Relaxed structures from a DFT study of C on N's site at the I2 stacking fault on (0001) in AlN (P63mc)

They can include metastable forms and reference structures, such as a clean host or a free molecule. Learned potentials proposed many of the starting structures, and made any amorphous part.

A guest at one site (Al120CN119, charge -1), relaxed in r2SCAN:
240
Lattice="9.3213 -5.3817 0 0 10.7633 0 -1.5536 -0.8969 24.9637" pbc="T T T"
N 4.661 -2.69 1.856
N 7.768 -2.69 1.856
N 0.001 0 1.856
N 3.108 0 1.856
N 6.215 0 1.856
N 1.554 2.691 1.856
N 4.661 2.691 1.856
N 7.768 2.691 1.856
N 0 5.381 1.856
N 3.107 5.382 1.856
N 6.214 5.382 1.856
N 1.554 8.072 1.856
Al 6.214 -3.587 2.456
Al 1.554 -0.897 2.456
Al 4.661 -0.897 2.457
Al 7.768 -0.896 2.457
Al 0 1.794 2.456
Al 3.108 1.794 2.456
Al 6.214 1.794 2.457
Al 1.554 4.485 2.457
Al 4.661 4.485 2.457
Al 7.768 4.485 2.456
Al 0 7.175 2.456
Al 3.108 7.175 2.457
N 6.214 -3.587 4.346
N 1.555 -0.897 4.346
N 4.662 -0.897 4.348
N 7.768 -0.895 4.348
N 0 1.795 4.346
N 3.109 1.795 4.346
N 6.214 1.793 4.348
N 1.554 4.486 4.348
N 4.66 4.484 4.348
N 7.767 4.484 4.346
N 0 7.175 4.346
N 3.109 7.175 4.348
Al 0 0 4.95
Al 4.661 -2.691 4.954
Al 7.767 -2.69 4.95
Al 3.109 0.001 4.95
Al 6.215 0 4.954
Al 1.555 2.692 4.95
Al 4.661 2.691 4.954
Al 7.768 2.689 4.95
Al 0 5.382 4.954
Al 3.108 5.382 4.954
Al 6.213 5.383 4.95
Al 1.554 8.071 4.95
N 4.66 -2.69 6.844
N 7.764 -2.689 6.836
N 0 0 6.835
N 3.111 0.003 6.836
N 6.215 0 6.844
N 1.558 2.693 6.836
N 4.662 2.692 6.844
N 7.769 2.687 6.836
N 0 5.381 6.844
N 3.108 5.382 6.844
N 6.211 5.384 6.836
N 1.554 8.069 6.836
Al 1.557 -0.898 7.442
Al 0 1.797 7.442
Al 7.766 4.483 7.442
Al 6.216 -3.588 7.451
Al 4.66 -0.896 7.452
Al 7.768 -0.898 7.452
Al 3.107 1.794 7.451
Al 6.216 1.795 7.452
Al 1.554 4.483 7.452
Al 4.662 4.486 7.452
Al 0 7.177 7.451
Al 3.106 7.176 7.452
N 6.215 -3.587 9.342
N 1.57 -0.906 9.313
N 4.663 -0.897 9.341
N 7.767 -0.895 9.341
N 0 1.812 9.313
N 3.108 1.794 9.342
N 6.214 1.793 9.341
N 1.555 4.486 9.341
N 4.659 4.485 9.341
N 7.753 4.476 9.313
N 0 7.176 9.342
N 3.108 7.174 9.341
Al 4.661 -2.69 9.946
Al 6.215 0 9.947
Al 4.661 2.691 9.946
Al 0 5.382 9.946
Al 3.108 5.382 9.947
Al 7.774 -2.696 9.952
Al 0 0 9.955
Al 3.1 -0.002 9.952
Al 1.549 2.686 9.952
Al 7.77 2.698 9.952
Al 6.222 5.38 9.952
Al 1.552 8.08 9.952
N 4.654 -2.686 11.853
N 7.746 -2.663 11.855
C 0 0 11.862
N 3.142 0.006 11.855
N 6.215 0 11.853
N 1.576 2.718 11.855
N 4.669 2.695 11.853
N 7.756 2.658 11.855
N 0 5.373 11.853
N 3.108 5.382 11.853
N 6.18 5.387 11.855
N 1.567 8.04 11.855
Al 7.767 -4.484 12.462
Al 3.095 -1.786 12.454
Al 6.205 -1.788 12.458
Al 1.556 0.898 12.462
Al 4.671 0.903 12.458
Al 7.768 0.886 12.458
Al 0 3.574 12.454
Al 3.118 3.594 12.458
Al 6.227 3.595 12.454
Al 1.554 6.267 12.458
Al 4.651 6.285 12.458
Al 0 8.968 12.462
N 7.745 -4.471 14.406
N 3.104 -1.792 14.371
N 6.205 -1.79 14.374
N 1.577 0.91 14.406
N 4.669 0.903 14.374
N 7.769 0.887 14.374
N 0 3.583 14.371
N 3.117 3.592 14.374
N 6.218 3.59 14.371
N 1.553 6.269 14.374
N 4.653 6.285 14.374
N 0 8.943 14.406
Al 6.205 -3.582 14.979
Al 1.546 -0.892 14.962
Al 4.655 -0.891 14.968
Al 7.766 -0.905 14.968
Al 0 1.785 14.962
Al 3.117 1.8 14.979
Al 6.222 1.797 14.968
Al 1.556 4.477 14.968
Al 4.667 4.49 14.968
Al 7.776 4.489 14.962
Al 0 7.164 14.979
Al 3.1 7.178 14.968
N 6.206 -3.583 16.881
N 1.555 -0.897 16.873
N 4.659 -0.894 16.872
N 7.767 -0.9 16.872
N 0 1.795 16.873
N 3.116 1.799 16.881
N 6.218 1.794 16.872
N 1.555 4.481 16.872
N 4.663 4.488 16.872
N 7.767 4.484 16.873
N 0 7.165 16.881
N 3.104 7.176 16.872
Al 7.766 -4.484 17.448
Al 1.556 0.898 17.448
Al 0 8.967 17.448
Al 3.105 -1.792 17.455
Al 6.211 -1.792 17.459
Al 4.664 0.899 17.459
Al 7.768 0.893 17.459
Al 0 3.585 17.455
Al 3.111 3.59 17.459
Al 6.217 3.589 17.455
Al 1.554 6.275 17.459
Al 4.658 6.28 17.459
N 7.767 -4.484 19.355
N 3.108 -1.794 19.358
N 6.214 -1.792 19.36
N 1.555 0.898 19.355
N 4.663 0.897 19.36
N 7.767 0.896 19.36
N 0 3.589 19.358
N 3.108 3.589 19.36
N 6.214 3.587 19.358
N 1.555 6.277 19.36
N 4.659 6.278 19.36
N 0 8.969 19.355
Al 6.215 -3.588 19.942
Al 1.553 -0.896 19.94
Al 4.661 -0.897 19.946
Al 7.768 -0.897 19.946
Al 0 1.793 19.94
Al 3.107 1.794 19.942
Al 6.215 1.794 19.946
Al 1.554 4.484 19.946
Al 4.662 4.485 19.946
Al 7.769 4.485 19.94
Al 0 7.176 19.942
Al 3.107 7.176 19.946
N 6.215 -3.588 21.843
N 1.554 -0.897 21.841
N 4.661 -0.897 21.845
N 7.768 -0.897 21.845
N 0 1.794 21.841
N 3.108 1.794 21.843
N 6.215 1.794 21.845
N 1.554 4.485 21.845
N 4.661 4.485 21.845
N 7.768 4.485 21.842
N 0 7.176 21.843
N 3.107 7.176 21.845
Al 7.768 -4.485 22.433
Al 3.107 -1.793 22.434
Al 6.214 -1.794 22.434
Al 1.554 0.897 22.433
Al 4.661 0.897 22.434
Al 7.769 0.897 22.434
Al 0 3.587 22.434
Al 3.108 3.588 22.434
Al 6.215 3.588 22.434
Al 1.554 6.279 22.434
Al 4.661 6.279 22.434
Al 0 8.97 22.433
N 7.768 -4.485 24.33
N 3.107 -1.794 24.331
N 6.214 -1.794 24.331
N 1.554 0.897 24.33
N 4.661 0.897 24.331
N 7.768 0.897 24.331
N 0 3.588 24.331
N 3.108 3.588 24.331
N 6.215 3.588 24.331
N 1.554 6.279 24.331
N 4.661 6.279 24.331
N 0 8.97 24.33
Al 6.215 -3.588 24.926
Al 1.554 -0.897 24.926
Al 4.661 -0.897 24.926
Al 7.768 -0.897 24.926
Al 0 1.794 24.926
Al 3.107 1.794 24.926
Al 6.215 1.794 24.926
Al 1.554 4.485 24.926
Al 4.661 4.485 24.926
Al 7.768 4.485 24.926
Al 0.001 7.176 24.926
Al 3.107 7.176 24.926

A guest at one site (Al120CN119, charge -1), relaxed in r2SCAN:
240
Lattice="9.3213 -5.3817 0 0 10.7633 0 -1.5536 -0.8969 24.9637" pbc="T T T"
N 4.661 -2.69 1.859
N 7.769 -2.691 1.859
N 0.001 0 1.858
N 3.108 0.001 1.858
N 6.215 0 1.858
N 1.555 2.691 1.858
N 4.661 2.691 1.858
N 7.768 2.691 1.859
N 0.001 5.382 1.859
N 3.108 5.382 1.858
N 6.215 5.382 1.859
N 1.554 8.073 1.859
Al 6.215 -3.587 2.454
Al 1.554 -0.896 2.454
Al 4.661 -0.896 2.454
Al 7.768 -0.897 2.454
Al 0.001 1.794 2.454
Al 3.108 1.794 2.454
Al 6.215 1.794 2.454
Al 1.554 4.485 2.454
Al 4.661 4.485 2.454
Al 7.768 4.485 2.454
Al 0.001 7.176 2.454
Al 3.108 7.176 2.454
N 6.215 -3.588 4.348
N 1.554 -0.897 4.348
N 4.662 -0.897 4.349
N 7.768 -0.897 4.348
N 0.001 1.794 4.348
N 3.108 1.794 4.348
N 6.215 1.794 4.348
N 1.554 4.485 4.349
N 4.661 4.485 4.348
N 7.768 4.485 4.349
N 0.001 7.176 4.348
N 3.108 7.176 4.348
Al 4.661 -2.691 4.949
Al 7.768 -2.69 4.949
Al 0.001 0 4.948
Al 3.108 0 4.949
Al 6.215 0.001 4.949
Al 1.554 2.691 4.949
Al 4.662 2.691 4.949
Al 7.768 2.691 4.949
Al 0 5.382 4.949
Al 3.108 5.382 4.949
Al 6.214 5.382 4.949
Al 1.554 8.072 4.949
N 4.662 -2.692 6.841
N 7.767 -2.69 6.84
N 0 0 6.839
N 3.109 0 6.839
N 6.216 0.001 6.841
N 1.554 2.692 6.839
N 4.662 2.692 6.841
N 7.768 2.69 6.841
N 0 5.383 6.841
N 3.109 5.383 6.841
N 6.214 5.382 6.841
N 1.554 8.072 6.84
Al 6.215 -3.588 7.447
Al 1.554 -0.897 7.444
Al 4.663 -0.898 7.443
Al 7.769 -0.897 7.447
Al 0 1.794 7.444
Al 3.108 1.794 7.444
Al 6.215 1.794 7.447
Al 1.554 4.487 7.443
Al 4.661 4.485 7.447
Al 7.767 4.484 7.443
Al 0.001 7.176 7.447
Al 3.108 7.176 7.447
N 6.216 -3.588 9.338
N 1.554 -0.898 9.33
N 4.666 -0.899 9.33
N 7.77 -0.897 9.338
N 0 1.795 9.33
N 3.109 1.795 9.33
N 6.214 1.793 9.338
N 1.554 4.491 9.33
N 4.66 4.485 9.338
N 7.764 4.482 9.33
N 0 7.177 9.338
N 3.108 7.177 9.338
Al 4.663 -2.689 9.945
Al 7.771 -2.692 9.947
Al -0.002 -0.001 9.938
Al 3.111 -0.001 9.938
Al 6.215 -0.001 9.945
Al 1.554 2.695 9.938
Al 4.659 2.689 9.947
Al 7.767 2.692 9.945
Al 0.002 5.382 9.945
Al 3.106 5.382 9.945
Al 6.215 5.38 9.945
Al 1.554 8.076 9.947
N 4.664 -2.692 11.846
N 7.769 -2.691 11.849
N -0.014 -0.008 11.82
N 3.122 -0.008 11.82
N 6.217 -0.001 11.846
N 1.554 2.708 11.82
N 4.661 2.691 11.849
N 7.766 2.69 11.846
N 0.001 5.385 11.846
N 3.108 5.385 11.846
N 6.213 5.38 11.846
N 1.554 8.074 11.848
Al 7.775 -4.488 12.467
Al 3.107 -1.786 12.467
Al 6.216 -1.794 12.464
Al 1.554 0.897 12.477
Al 4.655 0.894 12.467
Al 7.768 0.897 12.462
Al 0.007 3.584 12.467
Al 3.102 3.584 12.467
Al 6.214 3.588 12.464
Al 1.554 6.28 12.464
Al 4.661 6.279 12.462
Al 0.001 8.977 12.467
N 7.733 -4.48 14.37
N 3.122 -1.826 14.37
N 6.208 -1.79 14.37
C 1.554 0.897 14.387
N 4.697 0.901 14.37
N 7.769 0.897 14.367
N -0.02 3.617 14.37
N 3.129 3.617 14.37
N 6.222 3.592 14.37
N 1.554 6.271 14.37
N 4.661 6.279 14.367
N -0.014 8.937 14.37
Al 6.204 -3.583 14.973
Al 1.554 -0.904 14.972
Al 4.649 -0.89 14.97
Al 7.759 -0.89 14.973
Al -0.005 1.798 14.972
Al 3.114 1.798 14.972
Al 6.226 1.799 14.973
Al 1.554 4.471 14.97
Al 4.671 4.492 14.973
Al 7.781 4.492 14.97
Al 0 7.164 14.973
Al 3.109 7.164 14.973
N 6.207 -3.584 16.876
N 1.554 -0.93 16.897
N 4.659 -0.895 16.875
N 7.761 -0.891 16.876
N -0.028 1.811 16.897
N 3.137 1.811 16.897
N 6.223 1.798 16.876
N 1.554 4.482 16.875
N 4.669 4.491 16.876
N 7.771 4.486 16.875
N 0 7.167 16.876
N 3.109 7.167 16.876
Al 1.554 0.897 17.39
Al 7.763 -4.481 17.462
Al 3.107 -1.8 17.462
Al 6.211 -1.792 17.459
Al 4.667 0.901 17.462
Al 7.769 0.897 17.463
Al -0.005 3.591 17.462
Al 3.113 3.591 17.462
Al 6.218 3.59 17.459
Al 1.554 6.275 17.459
Al 4.661 6.279 17.463
Al 0.001 8.964 17.462
N 1.554 0.897 19.334
N 7.762 -4.487 19.366
N 3.114 -1.798 19.366
N 6.216 -1.794 19.363
N 4.668 0.894 19.366
N 7.769 0.897 19.366
N 0 3.595 19.366
N 3.108 3.595 19.366
N 6.214 3.588 19.363
N 1.554 6.28 19.363
N 4.661 6.279 19.366
N -0.005 8.966 19.366
Al 6.215 -3.587 19.949
Al 1.554 -0.891 19.928
Al 4.663 -0.897 19.948
Al 7.768 -0.896 19.949
Al 0.006 1.791 19.928
Al 3.103 1.791 19.928
Al 6.215 1.794 19.949
Al 1.554 4.487 19.948
Al 4.662 4.485 19.949
Al 7.767 4.484 19.948
Al 0.001 7.175 19.949
Al 3.108 7.175 19.949
N 1.554 -0.896 21.839
N 4.662 -0.897 21.85
N 0.002 1.794 21.839
N 3.107 1.794 21.839
N 1.554 4.486 21.85
N 7.768 4.485 21.85
N 6.214 -3.587 21.85
N 7.767 -0.896 21.85
N 6.216 1.795 21.85
N 4.663 4.485 21.85
N 0.001 7.175 21.85
N 3.107 7.175 21.85
Al 7.771 -4.483 22.431
Al 3.106 -1.792 22.431
Al 6.214 -1.793 22.437
Al 1.554 0.897 22.427
Al 4.659 0.898 22.431
Al 7.768 0.897 22.437
Al 0.001 3.586 22.431
Al 3.108 3.586 22.431
Al 6.216 3.588 22.437
Al 1.554 6.278 22.437
Al 4.661 6.279 22.437
Al 0.003 8.971 22.431
N 7.769 -4.484 24.333
N 3.107 -1.793 24.332
N 6.215 -1.793 24.336
N 1.554 0.897 24.33
N 4.661 0.898 24.332
N 7.768 0.897 24.336
N 0.001 3.587 24.332
N 3.108 3.587 24.332
N 6.215 3.588 24.336
N 1.554 6.279 24.336
N 4.661 6.279 24.336
N 0.002 8.97 24.333
Al 6.216 -3.588 24.925
Al 1.554 -0.896 24.924
Al 4.66 -0.896 24.924
Al 7.769 -0.897 24.925
Al 0.001 1.794 24.924
Al 3.107 1.794 24.924
Al 6.214 1.794 24.925
Al 1.554 4.484 24.924
Al 4.661 4.485 24.925
Al 0.001 7.177 24.925
Al 3.108 7.177 24.925
Al -1.552 9.867 24.924

A guest at one site (Al120CN119, charge -1), relaxed in r2SCAN:
240
Lattice="9.3213 -5.3817 0 0 10.7633 0 -1.5536 -0.8969 24.9637" pbc="T T T"
N 4.661 -2.693 1.856
N 7.767 -2.691 1.856
N 0 -0.001 1.853
N 3.108 -0.002 1.853
N 6.216 -0.001 1.853
N 1.553 2.691 1.853
N 4.663 2.691 1.853
N 7.77 2.691 1.855
N -0.001 5.382 1.856
N 3.108 5.382 1.853
N 6.216 5.382 1.856
N 1.554 8.07 1.856
Al 6.215 -3.589 2.462
Al 1.553 -0.899 2.457
Al 4.663 -0.899 2.458
Al 7.768 -0.897 2.462
Al -0.001 1.792 2.458
Al 3.108 1.793 2.455
Al 6.216 1.792 2.458
Al 1.554 4.486 2.457
Al 4.661 4.486 2.458
Al 7.769 4.484 2.462
Al 0.001 7.175 2.462
Al 3.108 7.174 2.462
N 1.55 -0.9 4.343
N 4.665 -0.9 4.343
N -0.004 1.791 4.343
N 3.108 1.793 4.338
N 6.219 1.791 4.343
N 1.554 4.489 4.343
N 4.661 4.489 4.343
N 6.215 -3.589 4.352
N 7.768 -0.897 4.352
N 7.769 4.484 4.352
N 0.001 7.175 4.352
N 3.108 7.174 4.352
Al 3.108 -0.003 4.946
Al 1.552 2.691 4.946
Al 4.663 2.691 4.946
Al 4.661 -2.691 4.959
Al 7.769 -2.692 4.959
Al 0.003 0.001 4.959
Al 6.212 0.001 4.959
Al 7.767 2.69 4.959
Al 0.001 5.38 4.959
Al 3.108 5.378 4.959
Al 6.214 5.38 4.959
Al 1.554 8.073 4.959
N 4.661 -2.695 6.848
N 7.765 -2.689 6.848
N 3.108 -0.018 6.815
N 1.54 2.699 6.815
N 4.676 2.699 6.815
N 7.771 2.692 6.848
N -0.003 5.382 6.848
N 6.218 5.382 6.848
N 1.554 8.068 6.848
N 0.005 0.002 6.85
N 6.21 0.002 6.85
N 3.108 5.376 6.85
Al 6.215 -3.589 7.454
Al 1.565 -0.895 7.457
Al 4.65 -0.895 7.457
Al 7.764 -0.895 7.453
Al 0.009 1.801 7.457
Al 3.108 1.793 7.462
Al 6.207 1.801 7.457
Al 1.551 4.473 7.457
Al 4.664 4.473 7.457
Al 7.773 4.487 7.453
Al 0.001 7.175 7.454
Al 3.108 7.169 7.453
N 6.215 -3.589 9.347
N 1.547 -0.932 9.349
N 4.669 -0.932 9.349
N 7.757 -0.891 9.347
N -0.033 1.804 9.349
N 6.248 1.804 9.349
N 1.528 4.507 9.349
N 4.687 4.507 9.349
N 7.779 4.49 9.347
N 0.001 7.175 9.347
N 3.108 7.162 9.347
C 3.108 1.793 9.362
Al 4.659 -2.705 9.941
Al 7.758 -2.683 9.941
Al 0.018 0.009 9.933
Al 6.197 0.009 9.933
Al 7.779 2.698 9.941
Al -0.012 5.386 9.941
Al 3.108 5.361 9.933
Al 6.227 5.386 9.941
Al 1.556 8.059 9.941
Al 3.108 0 9.951
Al 1.554 2.69 9.951
Al 4.661 2.69 9.951
N 4.66 -2.702 11.858
N 7.76 -2.685 11.858
N 0.006 0.003 11.852
N 3.108 -0.028 11.892
N 6.209 0.003 11.852
N 1.531 2.704 11.892
N 4.685 2.704 11.892
N 7.777 2.697 11.858
N -0.01 5.385 11.858
N 3.108 5.374 11.852
N 6.225 5.385 11.858
N 1.556 8.061 11.858
Al 1.563 0.901 12.45
Al 4.653 0.901 12.45
Al 3.108 3.577 12.45
Al 7.776 -4.48 12.451
Al 3.108 -1.806 12.465
Al 6.206 -1.791 12.451
Al 7.761 0.902 12.451
Al -0.01 3.593 12.465
Al 6.225 3.593 12.465
Al 1.553 6.269 12.451
Al 4.662 6.269 12.451
Al 0.009 8.972 12.451
N 7.771 -4.483 14.369
N 3.108 -1.805 14.381
N 6.211 -1.793 14.369
N 1.554 0.896 14.376
N 4.661 0.896 14.376
N 7.765 0.899 14.369
N -0.008 3.592 14.381
N 3.108 3.587 14.376
N 6.223 3.592 14.381
N 1.553 6.274 14.369
N 4.662 6.274 14.369
N 0.004 8.97 14.369
Al 6.215 -3.589 14.963
Al 1.557 -0.897 14.967
Al 4.658 -0.897 14.967
Al 7.762 -0.894 14.969
Al 0.003 1.796 14.967
Al 3.108 1.793 14.967
Al 6.213 1.796 14.967
Al 1.553 4.481 14.967
Al 4.662 4.481 14.967
Al 7.774 4.487 14.969
Al 0 7.175 14.963
Al 3.108 7.168 14.969
N 6.215 -3.589 16.866
N 1.554 -0.898 16.869
N 4.661 -0.898 16.869
N 7.765 -0.896 16.87
N 0 1.794 16.869
N 3.108 1.793 16.87
N 6.215 1.794 16.869
N 1.553 4.484 16.869
N 4.662 4.484 16.869
N 7.771 4.486 16.87
N 0 7.175 16.866
N 3.108 7.171 16.87
Al 7.769 -4.484 17.454
Al 3.108 -1.796 17.453
Al 6.213 -1.795 17.454
Al 1.554 0.896 17.453
Al 4.661 0.896 17.453
Al 7.768 0.897 17.454
Al -0.001 3.588 17.453
Al 3.108 3.587 17.453
Al 6.216 3.588 17.453
Al 1.553 6.277 17.454
Al 4.662 6.277 17.454
Al 0.002 8.969 17.455
N 7.768 -4.485 19.353
N 3.108 -1.795 19.352
N 6.214 -1.795 19.353
N 1.554 0.896 19.353
N 4.661 0.896 19.353
N 7.769 0.897 19.353
N 0 3.587 19.352
N 3.108 3.587 19.353
N 6.215 3.587 19.352
N 1.553 6.278 19.353
N 4.662 6.278 19.353
N 0.001 8.968 19.353
Al 6.215 -3.589 19.944
Al 1.554 -0.898 19.943
Al 4.661 -0.898 19.943
Al 7.768 -0.898 19.943
Al 0 1.793 19.943
Al 3.108 1.793 19.943
Al 6.215 1.793 19.943
Al 1.554 4.484 19.943
Al 4.661 4.484 19.943
Al 7.768 4.484 19.943
Al 0 7.175 19.944
Al 3.108 7.175 19.943
N 6.215 -3.589 21.84
N 1.554 -0.898 21.84
N 4.661 -0.898 21.839
N 7.768 -0.898 21.839
N 0 1.793 21.84
N 3.108 1.793 21.839
N 6.215 1.793 21.839
N 1.554 4.484 21.839
N 4.661 4.484 21.839
N 7.768 4.484 21.84
N 0 7.175 21.84
N 3.108 7.175 21.839
Al 7.768 -4.485 22.435
Al 3.108 -1.795 22.435
Al 6.215 -1.795 22.435
Al 1.554 0.896 22.435
Al 4.661 0.896 22.435
Al 7.768 0.896 22.435
Al 0 3.587 22.435
Al 3.108 3.587 22.435
Al 6.215 3.587 22.435
Al 1.554 6.278 22.435
Al 4.661 6.278 22.435
Al 0 8.969 22.435
N 7.768 -4.485 24.328
N 3.108 -1.795 24.328
N 6.215 -1.795 24.327
N 1.554 0.896 24.328
N 4.662 0.896 24.328
N 7.768 0.896 24.328
N 0 3.588 24.328
N 3.108 3.588 24.328
N 6.214 3.587 24.327
N 1.554 6.278 24.328
N 4.661 6.278 24.328
N 0 8.968 24.328
Al 6.214 -3.588 24.929
Al 1.554 -0.898 24.927
Al 4.662 -0.898 24.927
Al 7.768 -0.897 24.929
Al 0 1.793 24.927
Al 3.108 1.793 24.927
Al 6.215 1.794 24.929
Al 1.554 4.485 24.927
Al 4.662 4.484 24.929
Al 7.768 4.484 24.927
Al 0.001 7.174 24.929
Al 3.108 7.174 24.929

A guest at one site (Al120CN119, charge -1), relaxed in r2SCAN:
240
Lattice="9.3213 -5.3817 0 0 10.7633 0 -1.5536 -0.8969 24.9637" pbc="T T T"
N 4.661 -2.691 1.865
N 7.768 -2.691 1.864
N 0 0 1.865
N 3.107 0.001 1.861
N 6.214 0.001 1.861
N 1.554 2.69 1.861
N 4.661 2.691 1.858
N 7.767 2.69 1.861
N 0 5.381 1.865
N 3.108 5.381 1.861
N 6.213 5.381 1.861
N 1.554 8.072 1.864
Al 6.214 -3.589 2.454
Al 1.554 -0.897 2.454
Al 4.661 -0.896 2.452
Al 7.767 -0.897 2.454
Al 0.001 1.794 2.454
Al 3.108 1.794 2.452
Al 6.214 1.794 2.452
Al 1.554 4.484 2.452
Al 4.661 4.484 2.452
Al 7.767 4.484 2.452
Al -0.001 7.176 2.454
Al 3.107 7.175 2.454
N 3.108 1.794 4.35
N 6.214 1.794 4.35
N 4.661 4.485 4.35
N 6.214 -3.588 4.351
N 1.554 -0.897 4.351
N 4.661 -0.897 4.35
N 7.768 -0.897 4.351
N 0 1.794 4.351
N 1.554 4.485 4.35
N 7.767 4.484 4.35
N 0 7.176 4.351
N 3.107 7.175 4.351
Al 4.661 -2.691 4.946
Al 7.768 -2.691 4.946
Al 0 0 4.946
Al 3.107 0 4.946
Al 6.214 0 4.946
Al 1.554 2.691 4.946
Al 4.661 2.691 4.946
Al 7.768 2.691 4.946
Al 0 5.382 4.946
Al 3.107 5.382 4.946
Al 6.214 5.382 4.946
Al 1.553 8.072 4.946
N 4.661 -2.691 6.84
N 7.767 -2.691 6.841
N -0.001 -0.001 6.84
N 3.107 0 6.84
N 6.215 0 6.841
N 1.553 2.691 6.84
N 4.661 2.691 6.84
N 7.768 2.691 6.841
N 0 5.382 6.84
N 3.107 5.382 6.841
N 6.214 5.382 6.841
N 1.553 8.072 6.841
Al 6.214 -3.588 7.443
Al 1.553 -0.897 7.44
Al 4.661 -0.897 7.44
Al 7.769 -0.898 7.441
Al 0 1.794 7.44
Al 3.107 1.794 7.439
Al 6.215 1.794 7.44
Al 1.554 4.485 7.44
Al 4.661 4.485 7.441
Al 7.767 4.484 7.441
Al 0 7.175 7.443
Al 3.107 7.177 7.441
N 6.214 -3.588 9.336
N 1.553 -0.897 9.331
N 4.662 -0.897 9.332
N 7.77 -0.898 9.333
N -0.001 1.793 9.331
N 3.107 1.794 9.33
N 6.215 1.793 9.332
N 1.554 4.486 9.332
N 4.661 4.486 9.332
N 7.765 4.483 9.333
N 0 7.175 9.336
N 3.107 7.178 9.333
Al 4.661 -2.689 9.941
Al 7.769 -2.692 9.94
Al -0.002 -0.001 9.935
Al 3.107 0 9.934
Al 6.217 -0.001 9.935
Al 1.553 2.691 9.934
Al 4.661 2.691 9.934
Al 7.767 2.69 9.941
Al 0.001 5.381 9.94
Al 3.107 5.384 9.935
Al 6.213 5.381 9.941
Al 1.554 8.074 9.94
N 4.661 -2.689 11.843
N 7.77 -2.692 11.843
N -0.005 -0.003 11.832
N 3.107 -0.001 11.831
N 6.22 -0.003 11.832
N 1.553 2.691 11.831
N 4.661 2.691 11.831
N 7.766 2.689 11.843
N 0.002 5.381 11.843
N 3.107 5.388 11.832
N 6.212 5.381 11.843
N 1.553 8.075 11.843
Al 1.551 0.895 12.449
Al 4.663 0.895 12.449
Al 3.107 3.591 12.45
Al 7.768 -4.487 12.46
Al 3.107 -1.789 12.462
Al 6.216 -1.793 12.46
Al 7.768 0.894 12.46
Al 0.005 3.585 12.462
Al 6.21 3.585 12.462
Al 1.556 6.28 12.46
Al 4.659 6.28 12.46
Al -0.002 8.971 12.46
N 1.54 0.889 14.329
N 4.675 0.889 14.329
N 3.107 3.604 14.329
N 7.765 -4.488 14.36
N 3.107 -1.788 14.364
N 6.219 -1.795 14.36
N 7.771 0.893 14.36
N 0.005 3.585 14.364
N 6.21 3.585 14.364
N 1.555 6.283 14.36
N 4.659 6.283 14.36
N -0.004 8.968 14.36
Al 6.214 -3.588 14.976
Al 1.551 -0.887 14.979
Al 4.664 -0.887 14.979
Al 7.773 -0.9 14.977
Al 0.008 1.786 14.979
Al 3.107 1.794 14.991
Al 6.207 1.786 14.979
Al 1.564 4.482 14.979
Al 4.651 4.482 14.979
Al 7.763 4.482 14.977
Al 0 7.175 14.976
Al 3.107 7.182 14.977
N 6.214 -3.588 16.869
N 1.529 -0.922 16.871
N 4.686 -0.922 16.871
N 7.778 -0.903 16.872
N -0.034 1.785 16.871
C 3.107 1.794 16.895
N 6.249 1.785 16.871
N 1.544 4.519 16.871
N 4.67 4.519 16.871
N 7.758 4.479 16.872
N 0 7.176 16.869
N 3.107 7.187 16.872
Al 7.757 -4.491 17.464
Al 3.107 -1.775 17.458
Al 6.226 -1.8 17.464
Al 1.55 0.895 17.469
Al 4.665 0.895 17.469
Al 7.779 0.89 17.464
Al 0.017 3.578 17.458
Al 3.107 3.592 17.469
Al 6.198 3.578 17.458
Al 1.554 6.291 17.464
Al 4.661 6.291 17.464
Al -0.011 8.963 17.464
N 7.759 -4.489 19.367
N 3.107 -1.79 19.365
N 6.222 -1.8 19.367
N 1.524 0.88 19.393
N 4.69 0.88 19.393
N 7.776 0.893 19.367
N 0.003 3.586 19.365
N 3.107 3.622 19.393
N 6.211 3.586 19.365
N 1.553 6.288 19.367
N 4.662 6.288 19.367
N -0.008 8.964 19.367
Al 3.107 1.794 19.885
Al 6.214 -3.588 19.955
Al 1.548 -0.9 19.955
Al 4.667 -0.9 19.955
Al 7.772 -0.9 19.95
Al -0.006 1.79 19.955
Al 6.22 1.79 19.955
Al 1.554 4.491 19.955
Al 4.661 4.491 19.955
Al 7.763 4.482 19.95
Al 0 7.175 19.955
Al 3.107 7.18 19.95
N 3.107 1.794 21.828
N 6.214 -3.588 21.858
N 1.553 -0.904 21.859
N 4.661 -0.904 21.859
N 7.767 -0.897 21.855
N -0.007 1.797 21.859
N 6.221 1.797 21.859
N 1.548 4.489 21.859
N 4.667 4.489 21.859
N 7.768 4.485 21.855
N 0 7.175 21.858
N 3.107 7.175 21.855
Al 7.767 -4.485 22.441
Al 3.107 -1.796 22.441
Al 6.215 -1.794 22.441
Al 1.558 0.899 22.42
Al 4.656 0.899 22.42
Al 7.768 0.896 22.441
Al -0.001 3.589 22.441
Al 3.107 3.582 22.42
Al 6.216 3.589 22.441
Al 1.554 6.279 22.441
Al 4.661 6.279 22.441
Al -0.001 8.969 22.441
N 7.767 -4.486 24.343
N 3.107 -1.795 24.342
N 6.216 -1.794 24.343
N 1.554 0.897 24.331
N 4.66 0.897 24.331
N 7.769 0.896 24.343
N -0.001 3.588 24.342
N 3.107 3.587 24.331
N 6.215 3.588 24.342
N 1.554 6.28 24.343
N 4.66 6.28 24.343
N -0.001 8.969 24.343
Al 6.214 -3.588 24.929
Al 1.554 -0.895 24.923
Al 4.661 -0.895 24.923
Al 7.768 -0.897 24.929
Al 0.002 1.793 24.923
Al 3.107 1.794 24.919
Al 6.212 1.793 24.923
Al 1.556 4.483 24.923
Al 4.659 4.483 24.923
Al 7.767 4.484 24.93
Al 0 7.175 24.929
Al 3.107 7.176 24.929
